Relaxed surfaces of LiS2Ag2TeCs3 (Cmcm)

Miller indices refer to the conventional cell with roughly a = 4.5 Å, b = 22.9 Å, c = 9.8 Å. A slab's termination, or an adsorbate's site, needn't be the most stable one. Unless it was free, the lattice is the bulk crystal's, which may come from another functional.

A (112) slab (16 Ag, 24 Cs, 8 Li, 16 S and 8 Te atoms), relaxed in r2SCAN+rVV10 with the first 24 atoms held:
72
Lattice="11.6858 0 0 -1.6819 13.6256 0 0 0 29.1015" pbc="T T F"
Li 10.004 3.251 12.689
S 9.353 10.087 12.717
Cs 0 0 12.876
Cs -0.841 6.813 12.876
S 0.651 3.539 13.036
Li 0 10.375 13.064
Te 5.017 10.994 13.81
Ag 6.143 4.217 13.852
Cs 7.708 0.96 14.015
Cs 6.868 7.756 14.029
S 8.572 4.516 14.213
Ag 7.741 11.33 14.214
Ag 1.422 5.076 14.887
S 0.591 11.89 14.888
Cs 3.136 1.821 15.087
Cs 2.295 8.651 15.072
Ag 3.02 12.19 15.25
Te 4.146 5.412 15.292
Li 9.163 6.032 16.038
S 8.512 12.868 16.066
Cs 10.845 2.781 16.225
Cs 10.004 9.594 16.225
S -0.19 6.32 16.384
Li -0.841 13.156 16.412
Cs 11.034 5.249 7.147
Te 4.354 13.518 8.004
Cs 3.965 3.378 8.091
S 2.196 6.35 8.102
Cs 3.13 9.972 8.07
Ag 3.52 0.108 8.663
Ag 4.35 6.926 8.804
S 10.197 7.267 9.445
Cs -0.882 10.764 9.381
S 1.466 0.658 9.719
Li 0.81 7.589 9.677
Ag 6.847 1.424 10.134
Li 11.267 1.883 10.053
Te 5.98 8.319 10.268
Cs 7.822 4.956 10.489
Cs 6.905 11.937 10.528
Ag 8.67 8.576 10.848
S 9.225 1.767 10.997
Ag 2.235 2.38 11.446
S 1.485 9.261 11.407
Ag 3.943 9.437 11.749
Te 4.999 2.74 11.756
Cs 2.977 5.893 11.756
Cs 2.384 12.702 11.814
Te 5.846 0.041 17.345
Cs 6.779 3.704 17.288
Cs 6.186 10.514 17.345
Ag 5.22 6.969 17.353
Ag 8.61 0.402 17.655
S 7.678 7.146 17.694
S 1.62 1.014 18.105
Ag 0.493 7.831 18.253
Cs 2.258 4.47 18.573
Cs 1.341 11.45 18.613
Te 3.183 8.088 18.834
Li 11.264 0.898 19.048
Ag 3.998 1.357 18.967
S 9.379 2.123 19.383
Li 8.353 8.817 19.425
Cs 10.045 5.643 19.72
S -1.034 9.139 19.656
Ag 4.813 9.481 20.297
Ag 7.325 2.673 20.438
Cs 6.032 6.435 21.032
S 6.967 10.057 21
Cs 5.198 13.029 21.01
Te 4.809 2.889 21.098
Cs 9.815 11.158 21.954

A (102) slab (28 Ag, 42 Cs, 14 Li, 28 S and 14 Te atoms), relaxed in r2SCAN+rVV10 with the first 54 atoms held:
126
Lattice="13.729 0 0 0 22.9472 0 0 0 26.5486" pbc="T T F"
Cs 4.001 0 11.582
Cs 10.866 0 11.582
S 7.434 1.091 11.582
Li 0.569 1.284 11.582
Te 0.569 6.395 11.582
Ag 7.434 6.685 11.582
Cs 4.01 7.851 11.589
Cs 10.857 7.851 11.575
Ag 0.569 9.169 11.582
S 7.434 9.159 11.582
S 0.569 13.788 11.582
Ag 7.434 13.778 11.582
Cs 3.993 15.096 11.575
Cs 10.874 15.096 11.589
Ag 0.569 16.262 11.582
Te 7.434 16.552 11.582
Li 7.434 21.663 11.582
S 0.569 21.856 11.582
Ag 6.002 2.304 13.274
S 12.867 2.314 13.274
Cs 2.561 3.623 13.267
Cs 9.443 3.623 13.282
Ag 12.867 4.789 13.274
Te 6.002 5.079 13.274
Li 6.002 10.189 13.274
S 12.867 10.383 13.274
Cs 2.57 11.474 13.274
Cs 9.434 11.474 13.274
S 6.002 12.564 13.274
Li 12.867 12.758 13.274
Te 12.867 17.868 13.274
Ag 6.002 18.158 13.274
Cs 2.578 19.325 13.282
Cs 9.426 19.325 13.267
S 6.002 20.633 13.274
Ag 12.867 20.643 13.274
Cs 1.138 0 14.967
Cs 8.003 0 14.967
S 4.571 1.091 14.967
Li 11.435 1.284 14.967
Te 11.435 6.395 14.967
Ag 4.571 6.685 14.967
Cs 1.147 7.851 14.974
Cs 7.994 7.851 14.959
S 4.571 9.159 14.967
Ag 11.435 9.169 14.967
Ag 4.571 13.778 14.967
S 11.435 13.788 14.967
Cs 1.13 15.096 14.959
Cs 8.011 15.096 14.974
Ag 11.435 16.262 14.967
Te 4.571 16.552 14.967
Li 4.571 21.663 14.967
S 11.435 21.856 14.967
Te 3.476 6.302 7.686
Cs 6.846 7.868 7.745
Cs 13.71 15.079 7.745
Te 10.341 16.645 7.686
Cs 0 0.037 7.847
Cs 13.478 7.704 7.814
Cs 6.614 15.243 7.814
Cs 6.864 22.91 7.847
S 10.369 9.163 8.235
S 3.505 13.784 8.235
S 10.531 0.96 8.281
S 3.666 21.987 8.281
Ag 9.946 6.88 8.514
Ag 3.082 16.068 8.514
Li 2.945 1.116 8.58
Ag 2.876 8.689 8.583
Ag 9.741 14.259 8.583
Li 9.809 21.831 8.58
Ag 2.011 5.023 9.626
Ag 8.876 17.924 9.626
Cs 12.303 3.662 9.67
Te 8.723 4.926 9.719
Cs 5.428 11.433 9.715
Cs 12.293 11.514 9.715
Te 1.858 18.021 9.719
Cs 5.439 19.285 9.67
Ag 8.883 2.104 9.764
Cs 5.332 3.631 9.836
Li 8.844 10.139 9.791
Li 1.979 12.808 9.791
Cs 12.196 19.316 9.836
Ag 2.018 20.843 9.764
S 1.968 10.429 9.915
S 8.832 12.518 9.915
S 1.859 2.495 9.957
S 8.723 20.453 9.957
S 10.145 2.495 16.591
S 10.037 10.429 16.633
S 3.172 12.518 16.633
S 3.281 20.453 16.591
Cs 6.672 3.631 16.713
Cs 13.537 19.316 16.713
Ag 3.122 2.104 16.785
Te 3.282 4.926 16.83
Li 3.16 10.139 16.758
Cs 6.576 11.433 16.834
Cs 13.44 11.514 16.834
Li 10.025 12.808 16.758
Te 10.146 18.021 16.83
Ag 9.986 20.843 16.785
Cs 13.43 3.662 16.879
Ag 9.993 5.023 16.922
Ag 3.128 17.924 16.922
Cs 6.565 19.285 16.879
Li 9.059 1.116 17.969
Ag 2.058 6.88 18.035
Ag 9.128 8.689 17.965
Ag 2.263 14.259 17.965
Ag 8.922 16.068 18.035
Li 2.195 21.831 17.969
S 1.473 0.96 18.268
S 1.635 9.163 18.314
S 8.5 13.784 18.314
S 8.338 21.987 18.268
Cs 12.005 0.037 18.702
Cs 12.255 7.704 18.735
Cs 5.39 15.243 18.735
Cs 5.14 22.91 18.702
Cs 5.158 7.868 18.804
Cs 12.023 15.079 18.804
Te 8.528 6.302 18.862
Te 1.663 16.645 18.862
